Relaxed point defects in Sb2TeSnGa4 (I-4)

Each is one defect in a periodic cell, named by the atoms that it adds and removes. Nearby atoms may have rearranged, and its site needn't be the most stable one. Unless it was free, the lattice is the bulk crystal's, which may come from another functional.

One Te vacancy (Ga24Sb12Sn6Te5, charge +2), relaxed in r2SCAN+rVV10:
47
Lattice="3.08 -9.2401 -6.1057 3.08 9.2401 -6.1057 9.2401 -3.08 6.1057" pbc="T T T"
Sb 6.202 -3.124 -9.174
Sn 9.248 -0.078 -9.164
Ga 4.348 -1.789 -7.927
Ga 7.99 1.781 -7.926
Ga 7.75 -4.664 -7.682
Ga 10.75 -1.585 -7.692
Ga 4.579 4.631 -7.704
Te 6.14 -6.188 -6.102
Sb 9.279 -3.135 -6.116
Te 12.295 -0.018 -6.109
Sb 3.09 3.105 -6.113
Ga 4.611 -4.564 -4.555
Ga 10.786 1.609 -4.55
Ga 7.71 -7.742 -4.495
Ga 10.803 -4.622 -4.509
Ga 13.893 -1.587 -4.539
Ga 7.717 4.621 -4.545
Ga 4.556 7.772 -4.535
Ga 7.955 -1.807 -4.29
Ga 4.399 1.802 -4.271
Sb 3.063 -6.128 -3.081
Sn 6.091 -3.056 -3.05
Sn 12.312 -3.023 -3.074
Sb 9.24 -6.158 -3.043
Sb 3.039 -0.022 -3.028
Sb 9.297 0.036 -3.034
Sn 6.253 3.086 -3.047
Ga 10.794 -7.723 -1.605
Ga 7.691 -4.574 -1.629
Ga 4.668 -1.485 -1.565
Ga 10.853 -1.525 -1.555
Ga 1.442 1.521 -1.592
Ga 7.649 1.484 -1.569
Ga 10.825 4.618 -1.624
Sb 12.268 -6.196 0.004
Sb 6.198 -6.085 0
Te 3.059 -3.055 0
Te 9.242 -3.047 0.004
Sb 6.151 0.006 0.032
Te 9.258 3.062 -0.009
Sb 12.282 6.151 -0.016
Ga 10.774 -4.67 1.575
Ga 7.673 -1.479 1.61
Ga 10.78 1.483 1.594
Sn 9.24 -6.165 3.044
Sb 6.165 -3.082 3.052
Sn 9.228 0.002 3.053

One Sb vacancy (Ga24Sb11Sn6Te6, charge +2, atomic moments summing to 0.4 μB), relaxed in r2SCAN+rVV10:
47
Lattice="3.08 -9.2401 -6.1057 3.08 9.2401 -6.1057 9.2401 -3.08 6.1057" pbc="T T T"
Sb 6.193 -3.067 -9.151
Ga 7.806 -4.594 -7.736
Ga 4.64 -1.575 -7.662
Ga 10.644 -1.493 -7.707
Ga 7.642 1.685 -7.693
Ga 4.616 4.507 -7.666
Te 6.177 -6.167 -6.161
Sb 9.236 -3.067 -6.101
Te 6.173 0.002 -6.073
Sb 3.097 3.037 -6.058
Sb 9.228 3.094 -6.056
Te 6.141 6.146 -6.069
Ga 4.829 -4.351 -4.716
Ga 13.672 -1.816 -4.722
Ga 7.754 -7.701 -4.527
Ga 10.828 -4.506 -4.539
Ga 7.696 -1.649 -4.491
Ga 10.72 1.523 -4.484
Ga 4.614 1.558 -4.467
Ga 7.725 4.592 -4.472
Ga 4.595 7.784 -4.504
Sn 6.095 -9.109 -3.096
Sb 9.282 -6.109 -3.075
Sb 3.087 -0.042 -3.05
Sn 12.365 2.99 -3.093
Sn 6.186 3.06 -3.054
Sb 9.21 -0.051 -3.013
Sb 9.223 6.191 -3.017
Sn 6.164 -3.1 -2.899
Sn 12.323 -3.076 -2.907
Ga 10.85 -7.7 -1.681
Ga 1.498 1.538 -1.681
Ga 7.641 1.508 -1.585
Ga 10.852 4.603 -1.615
Ga 7.689 -4.695 -1.544
Ga 4.626 -1.528 -1.538
Ga 10.797 -1.514 -1.525
Sb 0.059 -0.008 -0.07
Te 9.218 -9.207 -0.044
Sb 12.277 -6.17 -0.039
Te 9.22 -3.098 0.042
Sb 6.145 -0.002 0.013
Te 9.257 3.081 -0.007
Ga 10.796 -4.687 1.59
Ga 7.652 -1.486 1.601
Ga 10.829 1.536 1.581
Sn 9.26 0.001 2.981

One Sn vacancy (Ga24Sb12Sn5Te6, charge +2), relaxed in r2SCAN+rVV10:
47
Lattice="3.08 -9.2401 -6.1057 3.08 9.2401 -6.1057 9.2401 -3.08 6.1057" pbc="T T T"
Sb 6.172 -0.024 -12.138
Sb 6.319 -3.261 -9.133
Sn 9.244 -0.015 -9.111
Ga 4.621 4.621 -7.759
Ga 4.603 -1.656 -7.715
Ga 7.715 1.558 -7.744
Ga 10.68 -1.552 -7.613
Te 6.218 -6.171 -6.123
Sb 9.233 -3.149 -6.095
Te 6.188 -0.041 -6.125
Te 12.306 -0.02 -6.056
Sb 9.272 2.989 -6.129
Te 6.17 6.14 -6.069
Ga 4.273 1.306 -4.799
Ga 8.067 4.82 -4.723
Ga 7.688 -7.783 -4.486
Ga 10.776 -4.571 -4.486
Ga 4.627 -4.549 -4.535
Ga 7.733 -1.603 -4.468
Ga 13.87 -1.607 -4.483
Ga 10.78 1.575 -4.452
Ga 4.606 7.725 -4.432
Sb 9.245 -6.193 -3.055
Sb 3.103 -6.15 -3.099
Sn 6.172 -3.11 -3.042
Sn 12.312 -3.083 -3.025
Sb 9.041 0.193 -3.022
Sb 3.072 -0.035 -2.931
Ga 7.194 1.988 -1.756
Ga 5.041 4.276 -1.683
Ga 10.798 -7.704 -1.569
Ga 7.677 -4.656 -1.609
Ga 10.72 -1.458 -1.634
Ga 4.758 -1.545 -1.544
Ga 1.473 1.526 -1.514
Ga 10.848 4.624 -1.515
Sb 12.274 0.086 -0.073
Sb 12.313 -6.178 -0.001
Te 9.227 -3.067 0.005
Sb 6.156 0.107 -0.038
Te 9.172 3.082 -0.024
Ga 7.696 -1.413 1.545
Ga 10.807 -4.658 1.574
Ga 10.772 1.48 1.632
Sn 9.243 -6.117 3.073
Sn 9.234 -0.012 3.103
Sb 6.214 -2.994 3.166

One interstitial Te atom (Ga24Sb12Sn6Te7, charge -3, atomic moments summing to 0.5 μB), loosely relaxed in r2SCAN+rVV10:
49
Lattice="3.08 -9.2401 -6.1057 3.08 9.2401 -6.1057 9.2401 -3.08 6.1057" pbc="T T T"
Sb 6.29 0.125 -11.91
Sb 6.033 -3.081 -9.023
Sb 6.125 3.047 -9.011
Ga 10.909 -1.657 -7.752
Ga 7.806 1.437 -7.69
Ga 4.264 4.372 -7.718
Ga 7.672 -4.582 -7.624
Ga 4.452 -1.529 -7.588
Te 5.511 6.167 -6.316
Sb 9.342 -3.122 -6.151
Te 12.355 -0.019 -6.081
Te 6.027 -6.039 -5.979
Te 6.141 -0.073 -6.019
Sb 9.091 3.06 -5.989
Ga 7.814 -7.863 -4.838
Ga 7.453 4.935 -4.665
Ga 7.847 -1.709 -4.533
Ga 10.664 1.462 -4.509
Ga 10.738 -4.624 -4.43
Ga 4.459 -4.492 -4.379
Ga 13.825 -1.553 -4.404
Ga 4.543 1.557 -4.426
Ga 4.586 7.662 -4.33
Sn 6.329 -9.299 -3.099
Sn 6.198 -3.062 -3.05
Sb 9.127 -6.229 -3.045
Sn 12.228 -3.06 -2.983
Sn 12.151 2.989 -2.998
Sb 3.043 -0.037 -2.906
Sb 9.052 0.03 -2.935
Sn 6.081 3.071 -2.93
Ga 8.837 2.903 -2.742
Sb 9.418 5.744 -2.647
Ga 5.274 -0.97 -1.828
Ga 10.796 -7.671 -1.591
Ga 10.662 -1.546 -1.572
Ga 7.531 -4.734 -1.534
Ga 1.465 1.566 -1.482
Ga 11.157 4.559 -1.112
Sb 6.516 1.089 -0.774
Sb 12.199 -6.147 0.096
Te 9.203 -3.206 0.059
Sb 12.173 -0.16 0.081
Te 9.348 3.06 0.169
Te 5.368 -1.766 0.703
Ga 10.767 1.391 1.701
Ga 10.714 -4.721 1.753
Ga 7.7 -1.878 1.859
Sn 9.145 -0.078 3.099

One interstitial Sn atom (Ga24Sb12Sn7Te6, charge +2), relaxed in r2SCAN+rVV10:
49
Lattice="3.08 -9.2401 -6.1057 3.08 9.2401 -6.1057 9.2401 -3.08 6.1057" pbc="T T T"
Sb 6.196 -3.072 -9.163
Ga 10.719 -1.558 -7.776
Ga 4.627 4.613 -7.752
Ga 7.745 -4.64 -7.719
Ga 7.806 1.595 -7.721
Ga 4.689 -1.424 -7.536
Sb 9.118 -2.964 -6.207
Sb 3.221 2.967 -6.213
Te 6.169 -6.149 -6.115
Te 12.203 -0.129 -5.996
Te 6.268 0.094 -6.016
Ga 10.601 -4.389 -4.609
Ga 4.614 7.785 -4.55
Ga 7.717 -7.766 -4.544
Ga 4.629 -4.582 -4.52
Ga 7.727 -1.569 -4.46
Ga 13.941 -1.636 -4.505
Ga 4.641 1.597 -4.47
Ga 10.733 1.602 -4.48
Ga 7.728 4.582 -4.537
Sn 6.158 -9.219 -3.071
Sb 3.115 -6.168 -3.072
Sn 12.319 -6.181 -3.082
Sn 6.141 -3.064 -3.055
Sb 3.089 0.016 -3.052
Sn 6.194 3.11 -3.055
Sn 12.33 3.057 -3.056
Sb 9.186 -6.144 -3.033
Sn 12.325 -3.059 -3.039
Sb 9.248 0.007 -3.011
Ga 10.868 4.658 -1.653
Ga 7.615 -4.59 -1.569
Ga 10.793 -1.556 -1.576
Ga 4.653 -1.524 -1.604
Ga 1.527 1.527 -1.578
Ga 7.62 1.51 -1.608
Ga 10.669 -7.851 -1.444
Te 9.26 3.078 -0.069
Sb 6.175 -6.153 0.011
Te 3.076 -3.08 -0.005
Te 9.216 -3.064 0.028
Sb 6.137 0.008 -0.022
Sb 12.28 -6.17 0.06
Ga 10.98 1.296 1.5
Ga 10.769 -4.63 1.628
Ga 7.627 -1.462 1.568
Sb 6.164 -3.08 3.038
Sn 9.229 -0.052 3.061
Sb 9.248 -3.081 6.073

One interstitial Ga atom (Ga25Sb12Sn6Te6, charge +1), relaxed in r2SCAN+rVV10:
49
Lattice="3.08 -9.2401 -6.1057 3.08 9.2401 -6.1057 9.2401 -3.08 6.1057" pbc="T T T"
Sb 6.169 -3.079 -9.17
Ga 10.719 -1.557 -7.753
Ga 7.741 -4.615 -7.724
Ga 7.792 1.578 -7.709
Ga 4.616 4.606 -7.746
Ga 4.633 -1.495 -7.604
Sb 9.155 -3.001 -6.179
Sb 3.186 3.003 -6.183
Te 6.167 -6.144 -6.109
Te 6.223 0.059 -6.05
Te 12.237 -0.09 -6.029
Ga 10.654 -4.454 -4.583
Ga 7.72 -7.751 -4.526
Ga 4.615 -4.567 -4.512
Ga 7.723 -1.569 -4.488
Ga 13.914 -1.63 -4.5
Ga 4.638 1.6 -4.486
Ga 10.741 1.595 -4.486
Ga 7.73 4.577 -4.522
Ga 4.605 7.777 -4.531
Sn 6.16 -9.223 -3.065
Sb 3.111 -6.172 -3.069
Ga 12.316 -6.183 -3.087
Sn 6.151 -3.063 -3.055
Sb 3.087 0.015 -3.056
Sn 12.325 3.066 -3.052
Sb 9.222 -6.145 -3.04
Sn 12.32 -3.092 -3.047
Sb 9.243 0.004 -3.018
Sn 6.184 3.105 -3.046
Ga 7.629 -4.613 -1.591
Ga 10.819 -1.55 -1.592
Ga 4.662 -1.519 -1.604
Ga 1.513 1.531 -1.588
Ga 7.631 1.517 -1.599
Ga 10.853 4.644 -1.627
Ga 10.732 -7.782 -1.494
Sb 6.173 -6.155 0.009
Sb 12.292 -6.166 0.035
Te 3.078 -3.079 -0.001
Te 9.222 -3.066 0.017
Sb 6.144 0.008 -0.006
Te 9.25 3.078 -0.026
Ga 10.919 1.361 1.518
Ga 10.781 -4.65 1.615
Ga 7.657 -1.457 1.588
Sb 6.168 -3.075 3.047
Sn 9.241 -0.007 3.062
Sb 9.245 -3.078 6.085

Te in place of one Ga atom (Ga23Sb12Sn6Te7, charge +3), relaxed in r2SCAN+rVV10:
48
Lattice="3.08 -9.2401 -6.1057 3.08 9.2401 -6.1057 9.2401 -3.08 6.1057" pbc="T T T"
Sb 6.172 -3.08 -9.135
Ga 7.803 -4.626 -7.778
Ga 10.705 -1.549 -7.694
Ga 4.524 4.645 -7.687
Ga 4.552 -1.684 -7.602
Te 7.609 1.588 -7.551
Te 6.158 -6.168 -6.222
Sb 9.393 -3.241 -6.147
Sb 15.338 -3.072 -6.101
Te 12.299 -0.041 -6.11
Sb 3.213 3.012 -6.069
Te 6.117 6.2 -6.091
Te 5.84 -0.732 -5.424
Ga 4.669 -4.547 -4.704
Ga 7.722 -7.674 -4.616
Ga 10.815 1.599 -4.56
Ga 10.988 -4.636 -4.535
Ga 13.872 -1.637 -4.471
Ga 7.702 4.612 -4.536
Ga 4.517 7.784 -4.508
Ga 8.126 -1.767 -4.432
Ga 4.604 1.491 -4.381
Sn 6.232 -9.234 -3.163
Sb 9.26 -6.106 -3.185
Sb 3.052 -5.976 -3.203
Sn 5.993 -2.903 -3.205
Sn 6.218 3.044 -3.097
Sb 2.911 0.063 -2.991
Sb 9.33 0.052 -3.019
Sn 12.366 -3.088 -2.942
Ga 7.791 -4.465 -1.773
Ga 10.691 -7.707 -1.64
Ga 4.535 -1.446 -1.572
Ga 7.669 1.526 -1.587
Ga 1.311 1.582 -1.579
Ga 10.796 4.664 -1.623
Ga 10.908 -1.487 -1.54
Sb 12.172 -6.25 -0.049
Sb 6.313 -5.922 -0.049
Te 9.235 -3.008 -0.017
Sb 6.133 0.01 -0.044
Te 9.355 2.997 -0.025
Ga 10.793 -4.669 1.577
Ga 7.643 -1.442 1.564
Ga 10.897 1.435 1.597
Sn 9.211 -6.107 3.03
Sb 6.141 -3.033 3.021
Sn 9.183 0.073 2.988

Te in place of one Ga atom (Ga23Sb12Sn6Te7, charge +1), relaxed in r2SCAN+rVV10:
48
Lattice="3.08 -9.2401 -6.1057 3.08 9.2401 -6.1057 9.2401 -3.08 6.1057" pbc="T T T"
Sb 6.141 -3.097 -9.163
Ga 7.79 -4.618 -7.788
Ga 4.46 -1.663 -7.737
Ga 10.668 -1.542 -7.652
Ga 4.556 4.66 -7.69
Te 7.662 1.695 -7.578
Te 6.174 -6.15 -6.179
Sb 9.222 -3.131 -6.111
Sb 15.368 -3.072 -6.107
Te 12.313 -0.042 -6.098
Sb 3.139 3.049 -6.125
Te 5.809 -0.482 -5.788
Ga 4.724 -4.434 -4.658
Ga 7.775 -7.652 -4.582
Ga 10.828 -4.557 -4.561
Ga 13.891 -1.614 -4.489
Ga 4.592 1.514 -4.512
Ga 10.808 1.512 -4.468
Ga 7.726 4.587 -4.507
Ga 4.53 7.782 -4.489
Ga 7.747 -1.721 -4.432
Sb 3.058 -5.918 -3.258
Sn 6.25 -9.209 -3.157
Sb 9.313 -6.143 -3.078
Sb 9.234 -0.031 -3.058
Sn 6.176 3.034 -3.121
Sn 6.169 -3.117 -2.955
Sn 12.321 -3.076 -3.04
Sb 3.041 0.006 -3.023
Ga 10.794 -7.761 -1.624
Ga 7.788 -4.594 -1.627
Ga 4.656 -1.504 -1.603
Ga 10.856 -1.507 -1.606
Ga 1.442 1.504 -1.6
Ga 7.658 1.524 -1.625
Ga 10.794 4.658 -1.61
Sb 12.215 -6.22 -0.045
Te 3.076 -3.037 0.024
Te 9.282 -3.033 0.02
Sb 6.161 0.013 -0.022
Te 9.264 3.054 -0.02
Sb 6.415 -6.003 0.106
Ga 10.807 -4.67 1.584
Ga 7.67 -1.46 1.591
Ga 10.841 1.452 1.555
Sn 9.217 -6.118 3.044
Sn 9.255 -0.001 3.029
Sb 6.124 -3.025 3.063

Ga in place of one Te atom (Ga25Sb12Sn6Te5, charge -1), relaxed in r2SCAN+rVV10:
48
Lattice="3.08 -9.2401 -6.1057 3.08 9.2401 -6.1057 9.2401 -3.08 6.1057" pbc="T T T"
Sb 6.14 0.01 -12.169
Sb 6.085 -3.052 -9.171
Ga 7.722 -4.56 -7.725
Ga 10.672 -1.555 -7.727
Ga 4.571 4.553 -7.678
Ga 4.729 -1.439 -7.496
Ga 7.581 1.395 -7.495
Sb 9.215 3.051 -6.152
Te 6.129 -6.146 -6.131
Sb 9.154 -3.012 -6.101
Ga 6.117 0.02 -6.138
Te 12.297 -0.002 -6.113
Sb 3.144 3.011 -6.059
Te 6.154 6.154 -6.089
Ga 7.555 -1.423 -4.62
Ga 4.763 1.4 -4.596
Ga 7.702 -7.785 -4.55
Ga 4.566 -4.538 -4.508
Ga 10.75 -4.521 -4.526
Ga 13.852 -1.58 -4.451
Ga 10.744 1.6 -4.497
Ga 7.716 4.506 -4.5
Ga 4.608 7.756 -4.471
Sb 9.217 -6.144 -3.108
Sn 6.188 -3.051 -3.113
Sb 3.087 0.045 -3.059
Sb 9.226 -0.035 -3.086
Sn 6.086 3.055 -3.081
Sb 9.224 6.148 -3.059
Sn 6.105 -9.148 -3.026
Sb 3.13 -6.176 -3.032
Sn 12.339 -3.144 -3.017
Sn 12.328 3.063 -3.047
Ga 10.81 -7.662 -1.592
Ga 7.63 -4.652 -1.593
Ga 4.651 -1.55 -1.618
Ga 10.874 -1.526 -1.582
Ga 1.441 1.512 -1.584
Ga 7.649 1.539 -1.633
Ga 10.851 4.647 -1.583
Sb 12.306 -6.125 -0.048
Te 9.232 -3.087 -0.005
Sb 6.163 -0.009 -0.042
Te 9.229 3.076 -0.018
Ga 10.822 -4.68 1.623
Ga 7.656 -1.489 1.585
Ga 10.807 1.456 1.582
Sn 9.212 0.003 3.039
